Relaxed structures from a DFT study of Fe on Si's site at the 90° Shockley partial in Si (Fd-3m)

They can include metastable forms and reference structures, such as a clean host or a free molecule. Learned potentials proposed many of the starting structures, and made any amorphous part.

The defect in the dipole's cell (FeSi575, net moment 4 μB), relaxed in r2SCAN:
576
Lattice="18.8602 -18.9094 0.0129 21.0645 18.9094 -0.0214 0 0 15.3992" pbc="T T T"
Si 19.64 -16.151 0.02
Si 21.829 -15.351 0.02
Si 15.079 -12.985 0.011
Si 21.738 -12.994 0.013
Si 17.3 -12.197 0.015
Si 23.923 -12.168 0.011
Si 10.553 -9.856 0.012
Si 17.266 -9.832 0.011
Si 23.896 -9.827 0.006
Si 19.491 -9.05 0.01
Si 19.52 -6.69 0.01
Si 28.333 -5.962 0.014
Si 8.258 -5.885 0.009
Si 15.072 -5.892 0.004
Si 21.748 -5.903 0.006
Si 28.364 -3.624 0.014
Si 34.777 -3.61 0.001
Si 15.169 -3.526 0.003
Si 21.852 -3.543 0.006
Si 3.674 -2.76 0.022
Si 17.443 -2.753 0.003
Si 24.087 -2.757 -0.003
Si 17.744 -0.404 0.012
Si 36.664 -0.41 -0.006
Si 1.074 0.395 0.036
Si 19.985 0.399 -0.005
Si 20.268 2.748 0.005
Si 34.029 2.735 0.004
Si 7.341 2.788 0.001
Si 13.747 2.895 0.015
Si 29.376 3.423 0.046
Si 22.521 3.54 0.005
Si 15.957 3.608 0.006
Si 36.239 3.56 -0.002
Si 29.378 5.825 0.014
Si 16.017 5.943 0.009
Si 22.624 5.899 0.003
Si 18.228 6.713 0.003
Si 24.871 6.668 0.007
Si 31.62 6.656 -0.006
Si 24.896 9.037 0.003
Si 11.642 9.061 -0.009
Si 18.246 9.06 0.007
Si 13.844 9.833 0.025
Si 20.455 9.849 -0.001
Si 27.131 9.822 0.014
Si 20.417 12.206 -0.001
Si 27.102 12.199 0.001
Si 16.005 12.959 -0.002
Si 22.627 12.992 -0.003
Si 22.53 15.352 -0.004
Si 18.082 16.139 -0.001
Si 30.549 -2.826 0.143
Si 3.342 -0.401 0.084
Si 7.628 0.426 0.072
Si 13.814 12.169 0.06
Si 13.351 0.613 0.262
Si 30.938 -0.521 0.585
Si 11.137 0.615 1.254
Si 33.187 -0.56 1.71
Si 11.719 -3.423 1.805
Si 10.581 2.866 1.759
Si 16.324 -16.141 1.943
Si 18.525 -15.345 1.945
Si 18.424 -12.988 1.939
Si 25.025 -12.962 1.922
Si 13.925 -12.222 1.937
Si 20.631 -12.201 1.937
Si 13.908 -9.839 1.928
Si 20.596 -9.845 1.932
Si 27.186 -9.823 1.906
Si 22.804 -9.05 1.933
Si 29.403 -9.098 1.927
Si 9.433 -9.042 1.941
Si 16.144 -9.048 1.938
Si 29.393 -6.779 1.935
Si 16.172 -6.675 1.94
Si 22.829 -6.702 1.931
Si 9.435 -6.637 1.929
Si 18.418 -5.901 1.936
Si 25.044 -5.93 1.924
Si 11.687 -5.823 1.868
Si 25.118 -3.584 1.923
Si 4.83 -3.538 1.95
Si 18.521 -3.539 1.938
Si 27.338 -2.854 1.95
Si 20.772 -2.75 1.928
Si 33.694 -2.847 1.933
Si 14.057 -2.699 1.907
Si 27.766 -0.548 1.87
Si 21.057 -0.4 1.911
Si 23.332 0.384 1.859
Si 37.691 0.406 1.923
Si 23.638 2.733 1.915
Si 4.076 2.758 1.935
Si 16.971 2.758 1.935
Si 19.199 3.547 1.931
Si 25.939 3.47 1.912
Si 32.806 3.47 1.922
Si 6.227 3.605 1.905
Si 12.715 3.73 1.92
Si 19.3 5.903 1.928
Si 26.001 5.851 1.918
Si 32.758 5.858 1.917
Si 12.737 6.037 1.93
Si 14.95 6.743 1.934
Si 21.526 6.695 1.926
Si 8.343 6.764 1.861
Si 28.273 9.018 1.935
Si 14.95 9.072 1.945
Si 21.556 9.056 1.926
Si 23.782 9.841 1.925
Si 17.149 9.854 1.929
Si 17.108 12.199 1.929
Si 23.753 12.207 1.924
Si 19.301 12.992 1.924
Si 25.977 13.004 1.926
Si 19.198 15.343 1.919
Si 21.386 16.143 1.918
Si 21.067 18.501 1.93
Si 31.574 -5.985 2.015
Si 7.053 -2.708 1.956
Si 14.532 -0.372 2.008
Si 4.475 0.411 2.003
Si 16.751 0.403 1.959
Si 30.554 2.633 1.96
Si 28.264 6.613 1.954
Si 31.528 -3.651 2.085
Si 6.789 -0.342 2.108
Fe 29.892 0.387 2.466
Si 11.235 -0.342 3.462
Si 26.6 0.319 3.743
Si 34.219 0.352 3.694
Si 9.47 3.681 3.695
Si 26.091 -9.072 3.839
Si 12.779 -9.028 3.846
Si 12.792 -6.629 3.824
Si 21.85 -3.55 3.849
Si 24.077 -2.762 3.845
Si 10.657 -2.649 3.753
Si 24.344 -0.412 3.798
Si 36.54 -0.411 3.789
Si 1.094 0.403 3.849
Si 33.997 2.723 3.833
Si 13.689 2.783 3.826
Si 22.535 3.535 3.838
Si 36.22 3.539 3.842
Si 22.636 5.899 3.843
Si 9.452 6.006 3.763
Si 24.885 6.672 3.838
Si 18.235 9.042 3.849
Si 24.914 9.051 3.843
Si 20.408 12.195 3.848
Si 27.146 12.246 3.845
Si 22.616 12.983 3.846
Si 22.512 15.34 3.841
Si 18.088 16.152 3.837
Si 19.647 -16.147 3.87
Si 21.833 -15.344 3.871
Si 15.072 -13.003 3.86
Si 21.736 -12.994 3.862
Si 17.294 -12.21 3.863
Si 23.928 -12.197 3.857
Si 10.549 -9.87 3.862
Si 23.891 -9.854 3.855
Si 17.266 -9.845 3.859
Si 19.49 -9.059 3.858
Si 19.522 -6.699 3.856
Si 26.094 -6.745 3.852
Si 28.311 -6.043 3.861
Si 15.055 -5.867 3.863
Si 21.746 -5.906 3.854
Si 8.321 -5.805 3.863
Si 28.327 -3.735 3.874
Si 34.788 -3.589 3.872
Si 15.128 -3.49 3.868
Si 8.307 -3.39 3.854
Si 3.649 -2.769 3.864
Si 17.422 -2.74 3.864
Si 3.328 -0.409 3.872
Si 17.728 -0.391 3.919
Si 13.433 0.426 3.9
Si 20.002 0.397 3.867
Si 20.281 2.748 3.851
Si 27.028 2.657 3.855
Si 7.297 2.89 3.856
Si 29.384 3.33 3.925
Si 15.905 3.556 3.855
Si 29.379 5.77 3.889
Si 15.994 5.909 3.857
Si 31.615 6.635 3.851
Si 18.21 6.691 3.851
Si 11.644 6.772 3.851
Si 11.638 9.091 3.858
Si 13.85 9.829 3.873
Si 20.444 9.839 3.85
Si 27.154 9.851 3.85
Si 13.828 12.156 3.902
Si 16.005 12.974 3.858
Si 30.443 -2.823 4.031
Si 7.702 0.6 4.124
Si 29.847 -0.588 4.653
Si 9.906 0.605 5.124
Si 27.655 -0.634 5.585
Si 10.448 2.849 5.627
Si 11.708 -3.433 5.739
Si 33.399 -0.426 5.735
Si 23.331 0.395 5.749
Si 37.682 0.396 5.709
Si 8.358 6.745 5.714
Si 21.091 18.508 5.745
Si 16.305 -16.152 5.791
Si 18.511 -15.357 5.795
Si 18.416 -12.998 5.791
Si 25.024 -12.948 5.796
Si 13.943 -12.204 5.784
Si 20.624 -12.21 5.789
Si 20.587 -9.855 5.786
Si 13.917 -9.828 5.77
Si 27.195 -9.832 5.76
Si 22.794 -9.065 5.779
Si 29.401 -9.07 5.795
Si 9.43 -9.049 5.787
Si 16.152 -9.046 5.781
Si 16.181 -6.678 5.777
Si 22.812 -6.72 5.781
Si 29.398 -6.748 5.806
Si 9.432 -6.647 5.784
Si 25.021 -5.953 5.776
Si 31.596 -5.989 5.84
Si 18.426 -5.904 5.779
Si 11.68 -5.831 5.762
Si 4.814 -3.555 5.78
Si 25.076 -3.621 5.779
Si 18.533 -3.545 5.777
Si 27.282 -2.917 5.78
Si 20.784 -2.751 5.775
Si 33.698 -2.786 5.792
Si 7.023 -2.711 5.77
Si 14.017 -2.694 5.816
Si 21.083 -0.402 5.777
Si 4.314 0.405 5.823
Si 16.594 0.41 5.843
Si 23.62 2.745 5.768
Si 4.08 2.77 5.783
Si 16.96 2.752 5.782
Si 19.196 3.54 5.772
Si 25.902 3.503 5.758
Si 32.86 3.509 5.789
Si 6.237 3.627 5.8
Si 12.661 3.583 5.753
Si 12.705 5.928 5.761
Si 19.299 5.9 5.774
Si 25.987 5.873 5.768
Si 32.787 5.882 5.774
Si 28.245 6.635 5.786
Si 14.916 6.701 5.781
Si 21.528 6.686 5.769
Si 14.933 9.042 5.794
Si 21.556 9.047 5.771
Si 28.265 9.03 5.775
Si 17.14 9.824 5.773
Si 23.783 9.828 5.769
Si 17.111 12.168 5.768
Si 23.748 12.194 5.767
Si 19.298 12.99 5.77
Si 25.97 12.989 5.767
Si 19.202 15.347 5.764
Si 21.393 16.145 5.766
Si 31.57 -3.662 5.891
Si 6.523 -0.376 5.883
Si 14.27 -0.333 5.945
Si 30.644 2.663 5.891
Si 31.225 0.362 6.244
Si 9.811 -0.374 7.311
Si 10.405 -2.682 7.596
Si 24.434 -0.413 7.646
Si 26.742 0.328 7.566
Si 34.51 0.371 7.62
Si 9.466 3.672 7.587
Si 9.444 5.995 7.64
Si 19.643 -16.151 7.72
Si 21.831 -15.35 7.72
Si 15.074 -12.994 7.714
Si 21.74 -12.993 7.713
Si 17.295 -12.201 7.716
Si 23.925 -12.164 7.712
Si 10.55 -9.864 7.714
Si 17.263 -9.836 7.712
Si 23.899 -9.823 7.707
Si 12.785 -9.05 7.696
Si 19.488 -9.052 7.71
Si 26.107 -9.042 7.685
Si 12.814 -6.665 7.673
Si 19.518 -6.692 7.71
Si 26.126 -6.703 7.699
Si 8.256 -5.885 7.708
Si 15.07 -5.894 7.703
Si 21.745 -5.904 7.707
Si 28.34 -5.938 7.724
Si 28.385 -3.594 7.734
Si 34.803 -3.631 7.69
Si 8.181 -3.511 7.698
Si 15.169 -3.528 7.702
Si 21.847 -3.544 7.707
Si 3.673 -2.761 7.719
Si 17.443 -2.753 7.701
Si 24.081 -2.757 7.701
Si 17.749 -0.404 7.707
Si 36.719 -0.409 7.672
Si 1.075 0.394 7.732
Si 19.992 0.398 7.685
Si 20.27 2.748 7.7
Si 27.027 2.687 7.666
Si 34.02 2.708 7.715
Si 7.341 2.788 7.701
Si 13.749 2.894 7.714
Si 29.336 3.43 7.736
Si 22.523 3.538 7.695
Si 15.958 3.609 7.704
Si 36.228 3.551 7.706
Si 29.364 5.825 7.714
Si 16.017 5.945 7.706
Si 22.625 5.897 7.697
Si 31.61 6.644 7.696
Si 11.648 6.737 7.681
Si 18.229 6.714 7.7
Si 24.872 6.666 7.696
Si 24.896 9.035 7.698
Si 11.645 9.058 7.69
Si 18.246 9.061 7.702
Si 13.847 9.829 7.721
Si 20.455 9.848 7.697
Si 27.132 9.817 7.703
Si 20.416 12.205 7.696
Si 27.102 12.196 7.696
Si 16.017 12.944 7.691
Si 22.627 12.991 7.694
Si 22.528 15.351 7.692
Si 18.099 16.136 7.693
Si 3.341 -0.402 7.781
Si 7.626 0.425 7.773
Si 13.823 12.163 7.754
Si 30.596 -2.848 7.858
Si 13.353 0.613 7.961
Si 31.15 -0.616 8.407
Si 11.138 0.615 8.952
Si 33.347 -0.606 9.394
Si 11.719 -3.422 9.504
Si 10.582 2.866 9.458
Si 16.328 -16.144 9.642
Si 18.528 -15.345 9.644
Si 18.426 -12.988 9.638
Si 25.025 -12.964 9.622
Si 13.899 -12.253 9.636
Si 20.632 -12.199 9.636
Si 13.894 -9.86 9.628
Si 20.598 -9.843 9.632
Si 27.187 -9.825 9.605
Si 16.133 -9.061 9.638
Si 29.405 -9.102 9.625
Si 9.431 -9.039 9.639
Si 22.806 -9.045 9.633
Si 29.4 -6.784 9.632
Si 16.166 -6.684 9.639
Si 22.832 -6.695 9.63
Si 9.434 -6.635 9.628
Si 18.412 -5.906 9.636
Si 25.047 -5.914 9.623
Si 11.686 -5.821 9.567
Si 25.135 -3.563 9.625
Si 4.827 -3.54 9.648
Si 18.515 -3.542 9.638
Si 33.747 -2.899 9.637
Si 20.765 -2.752 9.628
Si 14.058 -2.698 9.606
Si 21.042 -0.399 9.614
Si 27.601 -0.436 9.591
Si 23.309 0.39 9.568
Si 37.706 0.404 9.623
Si 23.624 2.738 9.616
Si 4.076 2.757 9.634
Si 16.974 2.759 9.634
Si 32.734 3.387 9.628
Si 19.203 3.547 9.63
Si 25.918 3.487 9.613
Si 6.228 3.603 9.605
Si 12.716 3.728 9.619
Si 32.723 5.803 9.618
Si 19.302 5.904 9.627
Si 25.992 5.864 9.619
Si 12.739 6.035 9.628
Si 14.952 6.743 9.633
Si 21.529 6.693 9.624
Si 8.343 6.762 9.561
Si 28.267 9.029 9.632
Si 14.953 9.071 9.644
Si 21.556 9.055 9.625
Si 23.783 9.838 9.623
Si 17.152 9.85 9.629
Si 17.113 12.193 9.63
Si 23.752 12.205 9.623
Si 19.306 12.989 9.624
Si 25.976 13.002 9.623
Si 19.204 15.339 9.619
Si 21.391 16.141 9.618
Si 21.076 18.5 9.631
Si 31.591 -6.015 9.719
Si 27.351 -2.794 9.655
Si 7.051 -2.709 9.655
Si 14.537 -0.371 9.707
Si 4.468 0.409 9.705
Si 16.757 0.404 9.658
Si 30.384 2.647 9.721
Si 28.251 6.631 9.65
Si 31.573 -3.692 9.784
Si 6.784 -0.343 9.808
Si 29.791 0.345 10.018
Si 11.236 -0.341 11.161
Si 34.259 0.344 11.397
Si 9.47 3.679 11.393
Si 26.089 -9.076 11.537
Si 12.777 -9.027 11.544
Si 26.09 -6.749 11.547
Si 12.792 -6.628 11.522
Si 21.845 -3.551 11.548
Si 24.07 -2.762 11.543
Si 10.657 -2.647 11.452
Si 24.295 -0.407 11.523
Si 36.564 -0.415 11.496
Si 26.513 0.365 11.484
Si 33.993 2.71 11.524
Si 13.69 2.783 11.526
Si 22.534 3.537 11.547
Si 36.215 3.536 11.534
Si 22.634 5.901 11.547
Si 9.452 6.003 11.462
Si 31.61 6.64 11.549
Si 24.883 6.675 11.546
Si 11.645 6.767 11.549
Si 24.912 9.053 11.546
Si 27.144 12.249 11.545
Si 22.616 12.981 11.548
Si 22.51 15.339 11.545
Si 18.1 16.147 11.544
Si 19.648 -16.148 11.57
Si 21.834 -15.345 11.57
Si 15.069 -13.007 11.556
Si 21.735 -12.995 11.561
Si 17.292 -12.212 11.56
Si 23.927 -12.199 11.556
Si 10.549 -9.866 11.559
Si 23.89 -9.856 11.553
Si 17.264 -9.847 11.557
Si 19.489 -9.06 11.556
Si 19.52 -6.7 11.554
Si 28.304 -6.049 11.55
Si 15.054 -5.867 11.562
Si 21.743 -5.906 11.553
Si 8.32 -5.803 11.561
Si 28.324 -3.743 11.558
Si 34.809 -3.611 11.588
Si 15.127 -3.49 11.568
Si 8.307 -3.388 11.553
Si 3.648 -2.771 11.566
Si 17.421 -2.74 11.565
Si 3.322 -0.41 11.577
Si 17.728 -0.39 11.623
Si 1.086 0.4 11.559
Si 13.435 0.426 11.599
Si 20.002 0.398 11.576
Si 20.28 2.75 11.555
Si 26.99 2.694 11.573
Si 7.297 2.889 11.556
Si 15.907 3.557 11.555
Si 29.358 5.828 11.604
Si 15.995 5.91 11.557
Si 18.211 6.691 11.552
Si 18.235 9.043 11.553
Si 11.64 9.086 11.556
Si 13.855 9.819 11.578
Si 20.445 9.838 11.552
Si 27.151 9.857 11.552
Si 13.836 12.142 11.612
Si 20.408 12.195 11.551
Si 16.015 12.957 11.567
Si 30.456 -2.875 11.711
Si 29.322 3.433 11.661
Si 7.701 0.598 11.823
Si 29.886 -0.628 12.2
Si 9.907 0.605 12.823
Si 27.692 -0.628 13.227
Si 10.448 2.849 13.327
Si 11.709 -3.432 13.437
Si 33.401 -0.425 13.424
Si 37.663 0.393 13.433
Si 8.358 6.742 13.412
Si 16.304 -16.152 13.484
Si 18.511 -15.357 13.491
Si 18.415 -12.998 13.488
Si 25.024 -12.949 13.494
Si 13.946 -12.199 13.479
Si 20.624 -12.21 13.487
Si 20.587 -9.854 13.484
Si 13.918 -9.824 13.467
Si 27.194 -9.835 13.457
Si 22.795 -9.064 13.477
Si 29.401 -9.075 13.489
Si 9.43 -9.043 13.485
Si 16.153 -9.044 13.479
Si 29.396 -6.755 13.494
Si 16.182 -6.677 13.476
Si 22.813 -6.719 13.478
Si 9.433 -6.643 13.483
Si 25.022 -5.951 13.471
Si 31.593 -5.993 13.543
Si 18.426 -5.903 13.479
Si 11.68 -5.828 13.461
Si 4.814 -3.555 13.481
Si 25.079 -3.617 13.471
Si 18.532 -3.544 13.477
Si 27.287 -2.911 13.459
Si 20.783 -2.75 13.477
Si 33.686 -2.787 13.487
Si 7.023 -2.711 13.471
Si 14.017 -2.693 13.516
Si 21.078 -0.401 13.494
Si 4.314 0.404 13.524
Si 16.592 0.41 13.544
Si 23.324 0.398 13.481
Si 23.616 2.748 13.482
Si 4.079 2.769 13.483
Si 16.959 2.753 13.483
Si 19.195 3.541 13.476
Si 25.896 3.51 13.492
Si 32.865 3.52 13.475
Si 6.237 3.626 13.499
Si 12.661 3.582 13.453
Si 12.705 5.928 13.461
Si 19.298 5.9 13.476
Si 25.983 5.881 13.482
Si 32.79 5.892 13.468
Si 14.917 6.699 13.484
Si 21.527 6.687 13.473
Si 28.236 6.661 13.505
Si 14.934 9.039 13.5
Si 21.555 9.048 13.474
Si 28.261 9.047 13.484
Si 17.141 9.823 13.48
Si 23.782 9.829 13.473
Si 17.111 12.167 13.482
Si 23.748 12.195 13.469
Si 19.298 12.99 13.476
Si 25.97 12.989 13.47
Si 19.201 15.348 13.475
Si 21.392 16.145 13.473
Si 21.078 18.507 13.46
Si 31.557 -3.665 13.596
Si 6.523 -0.376 13.584
Si 14.269 -0.332 13.645
Si 30.64 2.697 13.558
Si 31.213 0.387 13.804
Si 9.813 -0.374 15.009
Si 10.406 -2.682 15.296
Si 24.485 -0.418 15.349
Si 26.835 0.297 15.274
Si 9.466 3.673 15.286
Si 9.443 5.996 15.34
Si 12.79 -9.045 15.394
Si 26.103 -9.05 15.382
Si 12.816 -6.661 15.372
Si 26.118 -6.713 15.395
Si 8.182 -3.511 15.398
Si 34.435 0.381 15.351
Si 27.065 2.667 15.375
Si 11.647 6.739 15.381
